Relaxed surfaces of Mg3N2 (Pmma)

Miller indices refer to the conventional cell with roughly a = 7.0 Å, b = 3.5 Å, c = 5.0 Å. A slab's termination, or an adsorbate's site, needn't be the most stable one. Unless it was free, the lattice is the bulk crystal's, which may come from another functional.

A (011) slab (24 Mg and 16 N atoms), relaxed in r2SCAN+rVV10:
40
Lattice="6.1274 0 0 0 7.1128 0 0 0 24.1735" pbc="T T F"
Mg 0.104 3.771 7.318
Mg 0.104 6.898 7.318
Mg 3.482 5.335 7.375
N 0.957 1.778 7.746
N 1.439 5.335 7.803
N 4.316 3.612 8.013
N 4.316 7.058 8.013
Mg 2.342 0.413 8.495
Mg 2.342 3.143 8.495
Mg 5.163 1.778 8.552
Mg 1.455 5.335 9.972
Mg 4.398 3.947 10.072
Mg 4.398 6.722 10.072
N 5.244 1.778 10.609
N 2.391 3.565 10.654
N 2.391 7.105 10.654
N 5.731 5.335 10.834
Mg 3.316 1.778 11.295
Mg 0.425 0.371 11.371
Mg 0.425 3.186 11.371
Mg 2.53 3.927 12.802
Mg 2.53 6.742 12.802
Mg 5.766 5.335 12.878
N 3.351 1.778 13.34
N 0.564 0.008 13.52
N 0.564 3.548 13.52
N 3.838 5.335 13.565
Mg 4.684 0.391 14.101
Mg 4.684 3.165 14.101
Mg 1.5 1.778 14.201
Mg 3.919 5.335 15.621
Mg 0.613 3.97 15.678
Mg 0.613 6.699 15.678
N 4.766 0.055 16.16
N 4.766 3.501 16.16
N 1.515 1.778 16.371
N 1.998 5.335 16.428
Mg 5.6 1.778 16.798
Mg 2.85 0.215 16.855
Mg 2.85 3.342 16.855

A (212) slab (36 Mg and 24 N atoms), relaxed in r2SCAN+rVV10:
60
Lattice="8.4698 0 0 -3.0872 8.1981 0 0 0 23.5424" pbc="T T F"
Mg -1.311 3.579 7.218
Mg 0.935 0.779 7.254
N 2.772 7.393 7.257
N 3.036 0.859 7.42
N 5.655 4.838 7.447
Mg 3.805 5.654 7.353
Mg 0.79 7.079 7.374
Mg 5.092 1.108 7.497
N 0.497 2.845 7.599
Mg 2.518 2.815 7.599
Mg -1.977 6.073 8.92
Mg 5.009 3.696 8.998
N 0.042 6.308 9.049
Mg 3.676 7.916 8.953
N 6.171 1.981 9.119
N 3.005 4.125 9.095
Mg 0.899 4.447 9.088
N -2.703 8.146 9.101
Mg -0.223 1.941 9.334
Mg 2.501 0.212 9.384
Mg 2.451 2.807 10.742
Mg 1.017 6.819 10.71
Mg 3.73 5.236 10.79
N 5.788 5.306 10.756
Mg 5.497 1.05 10.928
N 0.37 3.101 10.936
N 3.092 7.247 10.894
Mg 5.234 7.453 11.037
N 3.461 1.024 11.074
Mg 6.793 3.555 11.083
Mg -0.223 1.693 12.459
N 3.109 4.224 12.468
Mg -1.751 5.993 12.506
N 6.201 2.147 12.606
Mg 1.073 4.198 12.614
N 0.391 6.199 12.648
Mg 2.841 0.012 12.752
Mg 4.119 2.441 12.8
Mg 2.466 6.628 12.832
N -2.305 8.14 12.787
Mg 6.793 3.307 14.208
Mg 4.069 5.036 14.159
N 3.566 1.123 14.447
N 0.399 3.268 14.423
N 6.186 5.301 14.442
Mg 5.672 0.801 14.454
Mg 1.561 1.552 14.544
N 3.442 7.138 14.494
Mg -0.193 5.53 14.589
Mg 5.46 7.373 14.623
Mg 4.052 2.433 15.944
N 6.074 2.403 15.943
Mg 1.478 4.14 16.045
N 0.915 0.41 16.095
N 3.535 4.389 16.122
Mg 2.693 6.368 16.169
Mg -0.322 7.792 16.189
Mg -0.588 1.669 16.325
Mg 5.635 4.469 16.288
N 0.711 6.053 16.286
